Relaxed crystal structures

Ce2NiGa12 (P4/nbm), relaxed in r2SCAN:
{"group": "P4/nbm", "origin": 2, "cell": {"a": 6.02, "c": 15.37}, "sites": [["Ce", "4h", 0.75, 0.25, 0.2432], ["Ni", "2c", 0.75, 0.25, 0], ["Ga", "4g", 0.25, 0.25, 0.1811], ["Ga", "4g", 0.25, 0.25, 0.3401], ["Ga", "8m", 0.0003, 0.9997, 0.0832], ["Ga", "8m", 0.0718, 0.9282, 0.5718]]}

Ce2NiGa10 (I4/mmm), relaxed in r2SCAN:
{"group": "I4/mmm", "cell": {"a": 4.317, "c": 25.992}, "sites": [["Ce", "4e", 0, 0, 0.1423], ["Ni", "2a", 0, 0, 0], ["Ga", "4d", 0, 0.5, 0.25], ["Ga", "4e", 0, 0, 0.3035], ["Ga", "4e", 0, 0, 0.3963], ["Ga", "8g", 0, 0.5, 0.0487]]}

GdMgGa (P-62m), relaxed in r2SCAN:
{"group": "P-62m", "cell": {"a": 7.325, "c": 4.449}, "sites": [["Gd", "3f", 0.4244, 0, 0], ["Mg", "3g", 0.7569, 0, 0.5], ["Ga", "1a", 0, 0, 0], ["Ga", "2d", "1/3", "2/3", 0.5]]}

Th3Ga2 (P4/mbm), relaxed in r2SCAN:
{"group": "P4/mbm", "cell": {"a": 7.97, "c": 4.284}, "sites": [["Th", "2a", 0, 0, 0], ["Th", "4h", 0.1773, 0.6773, 0.5], ["Ga", "4g", 0.3836, 0.8836, 0]]}
